Relaxed structures from a DFT study of these cases:
- C on Si's site with added H near the interface of SiO2 on the polar faces of 4H-SiC
- C on Si's site near the interface of SiO2 on the polar faces of 4H-SiC

They can include metastable forms and reference structures, such as a clean host or a free molecule. Learned potentials proposed many of the starting structures, and made any amorphous part.

A periodic cell (C91H9O63Si120, charge +1), relaxed in r2SCAN:
283
Lattice="11.0972 0 0 -0.4268 11.089 0 -0.8096 0.6209 25.9901" pbc="T T T"
C 4.053 4.636 0.493
C 4.922 1.637 0.635
C 3.161 7.626 0.614
C 10.841 0.114 0.748
C 7.951 1.043 0.724
C 1.877 2.386 0.744
C 0.961 5.302 0.71
C 6.149 6.864 0.687
C 8.265 9.028 0.688
C 2.308 10.562 0.743
C 10.003 3.052 0.773
C 7.023 3.89 0.766
C 9.172 6.067 0.799
C 0.172 8.291 0.788
C 5.293 9.818 0.77
Si 2.746 5.852 1.146
Si 3.618 2.901 1.217
Si 6.586 2.176 1.333
Si 5.729 5.131 1.278
Si 7.843 7.322 1.334
Si 4.869 8.085 1.311
Si 1.886 8.82 1.317
Si 7.023 10.323 1.251
Si 4.024 11.047 1.341
Si 1.449 0.665 1.355
Si 0.595 3.58 1.365
Si 8.727 4.317 1.373
Si -0.238 6.585 1.411
Si 9.97 9.502 1.353
Si 9.624 1.367 1.479
C 2.744 5.84 3.109
C 1.459 0.675 3.243
C 6.585 2.152 3.226
C 3.611 2.9 3.153
C 5.719 5.113 3.184
C 7.865 7.32 3.223
C 4.87 8.072 3.203
C 1.893 8.806 3.221
C 9.984 9.523 3.241
C 7.022 10.313 3.18
C 4.025 11.04 3.227
C 9.593 1.39 3.319
C 0.61 3.611 3.251
C 8.725 4.357 3.251
C -0.235 6.571 3.27
Si 6.162 0.432 3.847
Si 3.176 1.183 3.84
Si 5.302 3.389 3.831
Si 2.332 4.125 3.808
Si 7.429 5.595 3.842
Si 4.441 6.34 3.807
Si 1.483 7.056 3.806
Si 6.583 8.573 3.822
Si 3.607 9.311 3.827
Si 0.596 10.04 3.835
Si 0.199 1.899 3.907
Si 8.289 2.634 3.877
Si 10.433 4.841 3.875
Si 9.569 7.805 3.869
Si 8.712 10.755 3.882
C 6.158 0.418 5.748
C 5.306 3.383 5.737
C 2.336 4.13 5.729
C 7.435 5.598 5.738
C 4.446 6.343 5.72
C 1.474 7.05 5.721
C 6.577 8.569 5.73
C 3.591 9.304 5.742
C 0.591 10.048 5.75
C 3.175 1.179 5.751
C 0.194 1.899 5.789
C 8.289 2.633 5.763
C 10.433 4.848 5.759
C 9.574 7.81 5.757
C 8.71 10.76 5.769
Si 1.845 8.785 6.164
Si 1.479 0.684 6.401
Si 9.57 1.4 6.382
Si 6.579 2.142 6.374
Si 3.609 2.9 6.383
Si 0.633 3.632 6.377
Si 8.718 4.362 6.367
Si 5.726 5.111 6.357
Si 2.766 5.84 6.38
Si -0.24 6.571 6.358
Si 7.854 7.328 6.356
Si 4.882 8.057 6.364
Si 9.983 9.536 6.386
Si 7.004 10.281 6.392
Si 4.027 11.043 6.383
H 2.757 9.062 7.609
C 8.733 4.367 8.246
C 5.727 5.118 8.244
C -0.204 6.592 8.235
C 7.864 7.341 8.234
C 1.476 0.683 8.295
C 9.575 1.399 8.256
C 6.582 2.135 8.259
C 3.612 2.891 8.286
C 0.641 3.638 8.257
C 2.759 5.845 8.284
C 4.88 8.068 8.271
C 1.96 8.82 8.344
C 10.018 9.547 8.27
C 7.013 10.286 8.286
C 4.028 11.027 8.292
Si 6.995 3.866 8.844
Si 9.161 6.122 8.83
Si 7.874 0.927 8.922
Si 4.888 1.666 8.948
Si 1.908 2.42 8.934
Si 10.037 3.115 8.857
Si 4.039 4.608 8.928
Si 1.054 5.349 8.92
Si 6.172 6.835 8.896
Si 0.175 8.304 8.884
Si 8.295 9.053 8.908
Si 5.312 9.791 8.938
Si -0.668 11.282 8.916
Si 3.228 7.517 8.99
Si 2.335 10.602 8.989
C 10.053 3.105 10.717
C 6.989 3.859 10.694
C 9.17 6.131 10.677
C 7.881 0.932 10.832
C 1.91 2.422 10.839
C 4.042 4.617 10.834
C 1.057 5.352 10.826
C 6.172 6.84 10.793
C 0.214 8.312 10.769
C 8.303 9.055 10.8
C 5.312 9.792 10.839
C 2.332 10.547 10.842
C -0.664 11.288 10.805
C 4.885 1.661 10.876
C 3.205 7.568 10.861
Si 8.736 4.365 11.116
Si 1.468 0.696 11.439
Si 5.777 5.101 11.407
Si -0.25 6.571 11.404
Si 7.889 7.309 11.402
Si 1.905 8.811 11.443
Si 10.021 9.557 11.403
Si 9.588 1.438 11.468
Si 6.611 2.176 11.467
Si 3.605 2.91 11.519
Si 0.604 3.632 11.473
Si 2.768 5.841 11.487
Si 4.917 8.069 11.495
Si 7.027 10.29 11.456
Si 4.035 11.014 11.509
C 8.742 4.351 12.839
C 1.478 0.692 13.287
C 5.819 5.091 13.284
C -0.279 6.549 13.303
C 7.906 7.282 13.296
C 1.881 8.807 13.309
C 10.024 9.568 13.271
C 7.026 10.29 13.341
C 9.588 1.464 13.443
C 6.624 2.187 13.397
C 0.568 3.638 13.423
C 2.786 5.866 13.384
C 4.926 8.064 13.427
C 4.026 10.991 13.421
C 3.587 2.93 13.477
Si 7.641 5.45 13.817
Si 8.36 2.892 13.901
Si 10.199 4.806 13.867
Si 4.56 6.307 13.949
Si 1.423 7.083 13.918
Si 9.601 7.827 13.863
Si 0.621 10.058 13.907
Si 8.735 10.788 13.945
Si 6.176 0.439 13.986
Si 3.168 1.158 13.986
Si 0.227 1.887 14.017
Si 5.353 3.423 13.983
Si 6.67 8.538 13.986
Si 2.248 4.203 14.068
Si 3.561 9.226 14.056
C 8.724 4.422 15.165
H 1.252 7.157 15.363
O 9.547 7.96 15.492
O 6.059 0.441 15.598
O 2.96 1.037 15.614
O 5.516 3.634 15.612
O 4.799 6.171 15.574
O 6.999 8.576 15.615
O 0.671 10.226 15.55
O 8.746 10.53 15.574
O 0.434 1.675 15.674
O 1.989 4.485 15.68
O 3.323 8.947 15.666
Si 1.533 0.558 16.246
Si 8.497 9.021 16.153
H 8.705 4.463 16.251
Si 5.188 4.919 16.547
H 10.409 1.773 17.125
Si 2.396 5.136 17.12
O 2.441 6.753 17.105
Si 3.078 8.249 17.132
Si 6.224 0.755 17.163
O 7.451 1.793 17.315
O 3.878 4.571 17.424
O 6.278 5.287 17.673
O 8.765 8.972 17.718
O 1.653 0.426 17.844
O 4.887 1.462 17.76
O 4.543 8.184 17.793
O 6.084 10.41 17.875
O 10.012 1.53 17.972
O 2.086 9.113 18.076
O 1.495 4.582 18.343
Si 8.602 2.163 18.392
O 8.725 3.785 18.515
Si 5.58 9.071 18.645
O 8.954 6.491 18.7
Si 8.394 7.994 18.95
O 6.781 8.069 19.049
Si 1.475 10.331 18.955
Si 4.558 2.22 19.161
O 2.995 2.605 19.291
Si 5.888 5.045 19.273
O 5.492 3.489 19.428
Si 8.708 5.086 19.485
Si 1.881 3.702 19.666
H 4.837 5.94 19.744
O 0.056 10.025 19.652
O 8.141 1.464 19.779
O 4.85 9.556 19.987
O 7.237 5.238 20.147
O 0.529 2.992 20.209
O 2.5 10.671 20.182
O 4.968 1.164 20.306
O 9.043 8.594 20.288
O 9.812 4.878 20.64
Si 4.054 10.765 20.679
Si 10.084 9.706 20.82
O 2.431 4.658 20.886
Si 8.658 1.178 21.278
Si -0.519 3.608 21.297
O 9.245 11 21.312
O 9.51 2.488 21.729
O 1.045 6.712 21.748
O -0.234 9.045 22.081
O 7.345 0.938 22.217
Si 1.641 5.26 22.173
O 4.514 10.664 22.232
O 0.402 4.23 22.502
Si 0.184 7.649 22.748
Si 5.616 11.527 23.064
O 9.954 6.806 23.192
O 2.521 5.53 23.509
O 5.214 1.574 23.831
O 1.127 7.921 24.048
O 8.817 4.467 24.091
O 4.096 3.705 24.213
O 9.758 2.038 24.308
O 5.078 5.989 24.305
O 3.928 8.181 24.259
O 6.671 8.248 24.267
O 2.383 10.119 24.324
O 8.702 10.377 24.324
O 6.151 10.659 24.31
O -0.01 11.239 24.321
O 2.61 1.589 24.357
Si 9.58 5.883 24.454
Si 3.672 5.182 24.593
Si 4.065 2.209 24.736
Si 2.432 8.562 24.749
Si 5.315 7.515 24.804
Si 7.308 9.673 24.821
Si 1.491 11.322 24.885
Si 9.623 11.63 24.869
Si 8.788 3.127 25.031
O 7.437 2.143 25.318
O -0.105 5.661 25.274
O 8.542 6.772 25.343
H 0.987 3.022 25.638
H 6.244 4.498 25.661
H -0.655 8.866 25.682
H 4.452 10.45 25.667

A periodic cell (C91H9O63Si120, charge +1), relaxed in r2SCAN:
283
Lattice="11.0972 0 0 -0.4268 11.089 0 -0.8096 0.6209 25.9901" pbc="T T T"
C 4.057 4.63 0.486
C 4.928 1.635 0.627
C 3.166 7.621 0.61
C 10.848 0.107 0.748
C 7.959 1.038 0.714
C 1.882 2.378 0.745
C 0.965 5.295 0.703
C 6.153 6.86 0.684
C 8.273 9.023 0.683
C 2.313 10.558 0.737
C 10.01 3.045 0.769
C 7.033 3.882 0.754
C 9.18 6.059 0.791
C 0.174 8.283 0.78
C 5.299 9.812 0.77
Si 2.745 5.845 1.135
Si 3.622 2.895 1.214
Si 7.034 10.323 1.235
Si 6.593 2.17 1.326
Si 5.738 5.12 1.259
Si 7.856 7.314 1.32
Si 4.871 8.079 1.305
Si 1.884 8.815 1.308
Si 4.028 11.047 1.33
Si 1.455 0.657 1.36
Si 0.6 3.574 1.364
Si 8.736 4.31 1.369
Si -0.23 6.579 1.412
Si 9.978 9.496 1.357
Si 9.631 1.36 1.477
C 2.735 5.832 3.096
C 1.465 0.665 3.247
C 6.592 2.147 3.22
C 3.616 2.896 3.151
C 0.613 3.604 3.248
C 8.732 4.352 3.247
C 5.732 5.096 3.165
C 7.882 7.309 3.206
C 4.872 8.067 3.222
C 1.887 8.801 3.201
C 9.994 9.517 3.245
C 7.035 10.318 3.162
C 4.031 11.045 3.214
C 9.599 1.385 3.317
C -0.225 6.566 3.271
Si 6.169 0.428 3.841
Si 3.178 1.18 3.845
Si 5.307 3.377 3.829
Si 2.332 4.116 3.807
Si 7.438 5.587 3.834
Si 4.433 6.292 3.751
Si 1.489 7.067 3.829
Si 6.628 8.58 3.766
Si 3.569 9.335 3.795
Si 0.206 1.892 3.909
Si 8.297 2.628 3.878
Si 10.442 4.838 3.878
Si 9.583 7.8 3.874
Si 0.608 10.026 3.866
Si 8.726 10.751 3.885
C 6.167 0.415 5.742
C 5.312 3.381 5.738
C 2.34 4.121 5.725
C 7.439 5.593 5.733
C 4.438 6.3 5.675
C 1.489 7.07 5.732
C 6.607 8.568 5.682
C 3.578 9.321 5.709
C 3.186 1.167 5.755
C 0.199 1.892 5.787
C 8.295 2.629 5.762
C 10.441 4.846 5.761
C 9.577 7.804 5.762
C 0.617 10.026 5.766
C 8.716 10.75 5.773
Si 4.857 8.05 5.866
Si 1.48 0.666 6.403
Si 9.578 1.394 6.386
Si 6.587 2.139 6.377
Si 3.612 2.891 6.386
Si 0.636 3.624 6.379
Si 8.729 4.356 6.371
Si 5.741 5.103 6.362
Si 2.743 5.837 6.377
Si -0.223 6.574 6.368
Si 7.866 7.312 6.361
Si 1.89 8.79 6.383
Si 10.005 9.529 6.399
Si 7.008 10.288 6.396
Si 4.044 11.033 6.393
H 5.288 8.28 7.48
C 8.732 4.361 8.249
C 5.728 5.121 8.248
C -0.21 6.585 8.245
C 7.857 7.336 8.241
C 1.482 0.671 8.293
C 9.579 1.393 8.259
C 6.582 2.128 8.261
C 3.615 2.89 8.286
C 0.646 3.63 8.258
C 2.766 5.847 8.273
C 1.913 8.801 8.273
C 10.01 9.537 8.284
C 7.009 10.277 8.294
C 4.04 11.017 8.294
C 4.915 8.079 8.494
Si 6.997 3.857 8.849
Si 9.168 6.115 8.836
Si 7.88 0.924 8.927
Si 1.911 2.404 8.933
Si 10.041 3.11 8.86
Si 4.037 4.611 8.93
Si 1.053 5.347 8.917
Si 3.163 7.564 8.939
Si 0.197 8.304 8.909
Si 8.299 9.049 8.922
Si 2.333 10.528 8.929
Si -0.662 11.269 8.918
Si 4.883 1.66 8.951
Si 6.203 6.801 8.97
Si 5.323 9.841 9.021
C 10.055 3.101 10.72
C 6.988 3.852 10.699
C 9.168 6.125 10.685
C 7.884 0.927 10.838
C 1.912 2.414 10.837
C 4.044 4.616 10.836
C 1.059 5.349 10.826
C 6.183 6.822 10.841
C 3.199 7.574 10.838
C 0.2 8.301 10.798
C 8.298 9.049 10.816
C 2.334 10.529 10.816
C -0.664 11.279 10.809
C 4.883 1.657 10.879
C 5.319 9.808 10.89
Si 8.737 4.359 11.122
Si 1.476 0.681 11.427
Si 5.777 5.086 11.429
Si -0.25 6.567 11.415
Si 7.897 7.302 11.43
Si 1.9 8.807 11.442
Si 10.02 9.549 11.418
Si 9.593 1.432 11.471
Si 6.61 2.167 11.472
Si 3.603 2.907 11.519
Si 0.608 3.627 11.472
Si 2.769 5.847 11.477
Si 4.91 8.066 11.505
Si 7.035 10.291 11.484
Si 4.019 11.014 11.52
C 8.742 4.345 12.846
C 1.482 0.684 13.282
C 5.82 5.08 13.302
C -0.279 6.54 13.316
C 7.911 7.276 13.319
C 1.883 8.802 13.312
C 10.023 9.564 13.286
C 9.59 1.458 13.447
C 6.624 2.18 13.404
C 0.57 3.632 13.422
C 2.788 5.864 13.379
C 4.925 8.059 13.438
C 7.031 10.287 13.363
C 4.02 10.989 13.431
C 3.586 2.926 13.479
Si 7.643 5.441 13.831
Si 8.361 2.884 13.906
Si 10.201 4.797 13.873
Si 1.426 7.078 13.92
Si 9.606 7.822 13.881
Si 0.624 10.053 13.91
Si 6.173 0.433 13.995
Si 3.165 1.156 13.99
Si 0.231 1.88 14.013
Si 5.351 3.413 13.994
Si 4.558 6.3 13.956
Si 6.672 8.533 14.001
Si 8.74 10.785 13.962
Si 2.25 4.2 14.064
Si 3.558 9.222 14.063
C 8.728 4.409 15.173
H 1.263 7.152 15.366
O 9.553 7.959 15.51
O 6.052 0.436 15.606
O 2.958 1.043 15.619
O 5.51 3.621 15.624
O 4.792 6.161 15.582
O 7.002 8.573 15.63
O 0.677 10.223 15.554
O 8.75 10.53 15.593
O 0.432 1.669 15.672
O 1.992 4.485 15.677
O 3.322 8.944 15.674
Si 1.533 0.556 16.249
Si 8.501 9.02 16.167
H 8.71 4.448 16.259
Si 5.183 4.91 16.554
H 10.403 1.767 17.118
Si 2.393 5.132 17.121
O 2.438 6.748 17.116
Si 3.077 8.244 17.138
Si 6.221 0.75 17.17
O 7.448 1.789 17.32
O 3.872 4.564 17.433
O 6.273 5.279 17.68
O 8.764 8.972 17.733
O 4.885 1.455 17.771
O 4.543 8.177 17.799
O 1.224 11.512 17.847
O 6.084 10.406 17.883
O 10.012 1.531 17.97
O 2.088 9.109 18.083
O 1.488 4.572 18.339
Si 8.601 2.16 18.393
O 8.721 3.781 18.521
O 8.95 6.487 18.707
Si 5.578 9.066 18.651
Si 8.391 7.991 18.961
Si 1.473 10.328 18.957
O 6.779 8.066 19.061
Si 4.554 2.216 19.17
O 2.99 2.597 19.294
Si 5.884 5.04 19.28
O 5.486 3.485 19.439
Si 8.704 5.082 19.491
Si 1.876 3.695 19.663
O 0.054 10.019 19.652
O 8.144 1.459 19.781
H 4.834 5.937 19.751
O 4.844 9.552 19.991
O 0.524 2.988 20.211
O 7.233 5.233 20.154
O 2.495 10.668 20.189
O 4.963 1.162 20.318
O 9.043 8.587 20.301
O 9.808 4.875 20.645
Si 4.05 10.761 20.684
Si 10.085 9.702 20.823
O 2.428 4.653 20.881
Si 8.661 1.174 21.279
Si -0.522 3.605 21.299
O 9.249 10.997 21.315
O 9.509 2.485 21.734
O 1.049 6.711 21.745
O -0.229 9.045 22.084
O 7.347 0.929 22.217
Si 1.642 5.257 22.168
O 4.513 10.655 22.237
O 0.402 4.23 22.503
Si 0.189 7.647 22.745
Si 5.618 11.519 23.063
O 9.96 6.803 23.188
O 2.524 5.527 23.503
O 5.22 1.568 23.831
O 1.132 7.916 24.047
O 8.823 4.46 24.085
O 4.101 3.702 24.202
O 9.77 2.034 24.309
O 5.082 5.986 24.303
O 3.934 8.181 24.255
O 6.679 8.242 24.265
O 2.389 10.117 24.321
O 8.707 10.374 24.319
O 6.154 10.653 24.311
O -0.004 11.231 24.317
O 2.613 1.587 24.352
Si 9.587 5.875 24.447
Si 3.675 5.177 24.585
Si 4.068 2.207 24.729
Si 2.438 8.559 24.743
Si 5.319 7.512 24.798
Si 7.315 9.668 24.816
Si 1.495 11.319 24.88
Si 9.63 11.624 24.868
Si 8.796 3.122 25.027
O 7.445 2.14 25.311
O -0.101 5.651 25.269
O 8.55 6.764 25.337
H 0.991 3.011 25.64
H 6.26 4.486 25.649
H -0.664 8.857 25.674
H 4.454 10.433 25.666

A periodic cell (C91H9O63Si120, charge +1), relaxed in r2SCAN:
283
Lattice="11.0972 0 0 -0.4268 11.089 0 -0.8096 0.6209 25.9901" pbc="T T T"
C 4.064 4.623 0.489
C 4.934 1.628 0.631
C 3.174 7.614 0.611
C 10.854 0.1 0.749
C 7.966 1.032 0.716
C 1.889 2.371 0.747
C 0.973 5.289 0.707
C 6.162 6.852 0.683
C 8.281 9.016 0.684
C 2.32 10.55 0.74
C 10.018 3.039 0.771
C 7.04 3.876 0.756
C 9.188 6.053 0.794
C 0.183 8.277 0.784
C 5.306 9.806 0.769
Si 2.753 5.839 1.14
Si 3.628 2.888 1.216
Si 7.04 10.315 1.238
Si 6.599 2.163 1.327
Si 5.745 5.114 1.262
Si 7.862 7.308 1.322
Si 4.881 8.073 1.304
Si 1.894 8.808 1.313
Si 4.035 11.038 1.335
Si 1.462 0.65 1.362
Si 0.608 3.567 1.367
Si 8.743 4.304 1.37
Si -0.222 6.573 1.415
Si 9.986 9.49 1.359
Si 9.638 1.354 1.478
C 2.746 5.828 3.102
C 1.472 0.658 3.249
C 6.599 2.14 3.22
C 3.622 2.888 3.153
C 8.74 4.345 3.248
C 5.738 5.092 3.169
C 7.888 7.303 3.21
C 4.884 8.06 3.211
C 1.9 8.794 3.209
C 10.003 9.511 3.247
C 7.042 10.309 3.167
C 4.038 11.034 3.219
C 9.606 1.378 3.318
C 0.621 3.598 3.251
C -0.216 6.56 3.273
Si 6.176 0.421 3.842
Si 3.185 1.171 3.844
Si 5.313 3.37 3.826
Si 2.34 4.112 3.809
Si 7.445 5.58 3.834
Si 4.444 6.298 3.76
Si 1.498 7.06 3.833
Si 6.628 8.57 3.774
Si 3.59 9.316 3.805
Si 0.213 1.885 3.91
Si 8.303 2.622 3.877
Si 10.449 4.832 3.879
Si 9.592 7.794 3.873
Si 0.619 10.019 3.867
Si 8.733 10.744 3.886
C 6.174 0.409 5.742
C 5.316 3.369 5.733
C 2.346 4.118 5.73
C 7.445 5.586 5.731
C 4.451 6.298 5.686
C 1.496 7.063 5.736
C 6.627 8.563 5.695
C 3.604 9.3 5.719
C 3.189 1.16 5.755
C 0.205 1.887 5.788
C 8.3 2.623 5.762
C 10.446 4.84 5.762
C 9.59 7.798 5.76
C 0.628 10.018 5.769
C 8.724 10.745 5.774
Si 4.915 8.029 5.972
Si 1.484 0.66 6.405
Si 9.582 1.389 6.385
Si 6.591 2.132 6.375
Si 3.615 2.885 6.386
Si 0.64 3.619 6.38
Si 8.733 4.35 6.368
Si 5.744 5.088 6.353
Si 2.751 5.835 6.385
Si -0.216 6.567 6.37
Si 7.882 7.308 6.355
Si 1.9 8.78 6.388
Si 10.013 9.524 6.398
Si 7.017 10.283 6.398
Si 4.049 11.028 6.388
H 4.428 8.515 7.516
C 8.728 4.357 8.246
C 5.719 5.114 8.235
C -0.215 6.58 8.247
C 7.857 7.336 8.229
C 1.481 0.665 8.295
C 9.578 1.39 8.258
C 6.58 2.126 8.26
C 3.612 2.885 8.286
C 0.642 3.624 8.259
C 2.758 5.843 8.287
C 1.912 8.791 8.285
C 10.009 9.534 8.283
C 7.009 10.278 8.293
C 4.038 11.013 8.293
C 4.855 8.092 8.443
Si 6.992 3.858 8.843
Si 9.16 6.112 8.833
Si 7.878 0.924 8.927
Si 4.88 1.657 8.949
Si 1.907 2.399 8.934
Si 10.037 3.106 8.859
Si 4.028 4.605 8.93
Si 1.044 5.339 8.922
Si 6.178 6.816 8.888
Si 0.19 8.301 8.912
Si 8.297 9.049 8.916
Si 2.329 10.522 8.934
Si -0.664 11.266 8.918
Si 3.132 7.545 9.005
Si 5.325 9.839 9.012
C 10.045 3.098 10.719
C 6.977 3.854 10.693
C 9.153 6.124 10.681
C 7.875 0.927 10.836
C 1.903 2.411 10.839
C 4.03 4.614 10.835
C 1.044 5.344 10.831
C 6.154 6.84 10.784
C 0.187 8.299 10.802
C 8.289 9.05 10.809
C 2.325 10.524 10.82
C -0.672 11.277 10.809
C 4.874 1.655 10.877
C 3.171 7.565 10.877
C 5.31 9.804 10.881
Si 8.726 4.358 11.118
Si 1.466 0.678 11.43
Si 5.763 5.097 11.406
Si -0.265 6.564 11.416
Si 7.875 7.305 11.405
Si 10.008 9.548 11.417
Si 9.584 1.43 11.471
Si 6.601 2.169 11.468
Si 3.594 2.904 11.518
Si 0.597 3.622 11.474
Si 2.751 5.837 11.494
Si 4.893 8.066 11.498
Si 1.88 8.806 11.458
Si 7.026 10.29 11.478
Si 4.012 11.011 11.517
C 8.731 4.343 12.841
C 1.47 0.682 13.285
C 5.808 5.086 13.283
C -0.293 6.538 13.315
C 7.892 7.275 13.3
C 1.867 8.802 13.325
C 10.01 9.564 13.284
C 9.579 1.457 13.448
C 6.613 2.181 13.398
C 0.558 3.63 13.425
C 2.774 5.858 13.391
C 4.913 8.058 13.431
C 7.02 10.286 13.357
C 4.011 10.987 13.428
C 3.576 2.924 13.478
Si 7.629 5.442 13.819
Si 8.349 2.884 13.903
Si 10.187 4.797 13.872
Si 1.41 7.075 13.927
Si 9.588 7.82 13.87
Si 0.609 10.052 13.916
Si 6.163 0.434 13.991
Si 3.155 1.153 13.989
Si 0.22 1.879 14.016
Si 5.341 3.417 13.982
Si 4.548 6.301 13.952
Si 6.658 8.531 13.993
Si 8.727 10.783 13.96
Si 2.238 4.195 14.071
Si 3.548 9.221 14.063
C 8.711 4.412 15.167
H 1.241 7.145 15.373
O 9.532 7.952 15.499
O 6.049 0.437 15.602
O 2.95 1.037 15.618
O 5.508 3.627 15.611
O 4.792 6.164 15.577
O 6.987 8.569 15.622
O 0.662 10.223 15.559
O 8.736 10.526 15.59
O 0.425 1.669 15.675
O 1.981 4.475 15.684
O 3.32 8.941 15.674
Si 8.485 9.015 16.161
Si 1.525 0.555 16.252
H 8.691 4.453 16.253
Si 5.182 4.912 16.548
H 10.399 1.763 17.117
Si 2.391 5.129 17.123
O 2.437 6.745 17.112
Si 3.075 8.241 17.137
Si 6.22 0.746 17.167
O 7.445 1.785 17.32
O 3.873 4.564 17.427
O 6.273 5.278 17.674
O 8.756 8.965 17.726
O 4.883 1.45 17.768
O 4.541 8.172 17.799
O 1.223 11.511 17.849
O 6.082 10.4 17.877
O 10.009 1.525 17.969
O 2.087 9.107 18.083
O 1.491 4.574 18.346
Si 8.6 2.155 18.393
O 8.722 3.777 18.519
Si 5.577 9.062 18.649
O 8.951 6.484 18.706
Si 8.389 7.986 18.957
Si 1.474 10.326 18.958
O 6.777 8.061 19.059
Si 4.555 2.212 19.166
O 2.991 2.594 19.292
Si 5.885 5.037 19.273
O 5.488 3.481 19.431
Si 8.705 5.078 19.489
Si 1.879 3.692 19.667
H 4.834 5.933 19.745
O 0.055 10.016 19.653
O 8.145 1.455 19.782
O 4.845 9.551 19.989
O 7.233 5.229 20.149
O 0.527 2.984 20.212
O 2.497 10.666 20.189
O 4.965 1.16 20.316
O 9.042 8.586 20.295
O 9.808 4.87 20.644
Si 4.052 10.759 20.683
Si 10.085 9.697 20.823
O 2.434 4.646 20.886
Si 8.663 1.17 21.279
Si -0.52 3.601 21.299
O 9.251 10.993 21.316
O 9.51 2.482 21.734
O 1.055 6.705 21.746
O -0.229 9.038 22.082
O 7.35 0.926 22.218
Si 1.646 5.252 22.172
O 4.516 10.653 22.235
O 0.404 4.226 22.503
Si 0.194 7.642 22.746
Si 5.622 11.513 23.065
O 9.966 6.797 23.191
O 2.527 5.52 23.507
O 5.226 1.561 23.836
O 1.138 7.913 24.046
O 8.831 4.455 24.088
O 4.105 3.694 24.206
O 9.778 2.027 24.31
O 5.087 5.978 24.302
O 3.941 8.173 24.256
O 6.686 8.234 24.265
O 2.398 10.111 24.324
O 8.713 10.368 24.32
O 6.16 10.643 24.309
O 0.003 11.223 24.32
O 2.619 1.58 24.355
Si 9.595 5.87 24.451
Si 3.68 5.171 24.587
Si 4.073 2.2 24.733
Si 2.445 8.553 24.745
Si 5.327 7.504 24.798
Si 7.322 9.661 24.817
Si 1.502 11.311 24.883
Si 9.637 11.617 24.869
Si 8.805 3.115 25.028
O 7.454 2.132 25.313
O -0.092 5.646 25.271
O 8.559 6.759 25.34
H 0.997 3.003 25.641
H 6.265 4.48 25.651
H -0.652 8.851 25.679
H 4.462 10.433 25.666
